Relaxed point defects in NaLa4CaPt6As6 (C2)

Each is one defect in a periodic cell, named by the atoms that it adds and removes. Nearby atoms may have rearranged, and its site needn't be the most stable one. Unless it was free, the lattice is the bulk crystal's, which may come from another functional.

One La vacancy (As18Ca3La11Na3Pt18), relaxed in r2SCAN:
53
Lattice="-0.0181 -7.5463 -8.9218 -8.9263 7.5463 -0.0175 -17.8889 15.0926 -17.8785" pbc="T T T"
La -22.36 11.339 -25.317
Pt -17.918 8.792 -23.792
Ca -19.354 11.345 -22.363
Pt -22.37 12.632 -22.349
Pt -23.882 16.4 -20.899
As -14.9 6.36 -20.815
La -17.893 7.571 -20.837
As -19.352 10.1 -19.427
Pt -19.397 12.587 -19.368
La -25.329 18.88 -19.402
Na -14.935 7.549 -17.859
Pt -17.893 8.817 -17.882
As -20.898 13.932 -17.919
Pt -20.851 16.424 -17.846
La -10.464 3.781 -16.375
Pt -13.358 5.021 -16.355
Pt -16.382 12.552 -16.388
As -16.429 10.075 -16.335
As -14.871 6.292 -14.893
Pt -14.902 8.787 -14.879
As -17.886 13.863 -14.941
La -20.851 15.111 -14.939
As -10.438 2.568 -13.41
Ca -13.424 3.8 -13.423
Pt -10.439 5.052 -13.403
As -13.405 10.147 -13.421
Ca -16.387 11.348 -13.401
Pt -8.914 1.285 -11.933
As -11.904 6.331 -11.878
La -14.892 7.571 -11.885
Pt -11.936 8.825 -11.939
Pt -16.418 12.593 -10.489
Pt -4.498 -2.527 -10.425
As -7.458 2.574 -10.422
La -10.407 3.774 -10.412
La -13.459 11.356 -10.402
Pt -5.959 1.282 -8.968
As -8.992 6.332 -8.98
As -5.975 -1.192 -8.94
Na -8.942 0.075 -8.939
Na -11.936 7.601 -8.949
Pt -10.435 5.015 -7.454
As -1.493 -4.973 -7.366
As -13.518 10.126 -7.375
As -2.987 -1.203 -5.978
La -5.991 0.056 -6.024
La -8.922 7.505 -6.016
Pt -11.924 8.833 -5.993
As -7.422 2.618 -4.556
Pt -7.426 5.058 -4.455
La -2.975 0.034 -2.953
As -8.943 6.336 -2.989
As -4.427 2.536 -1.56
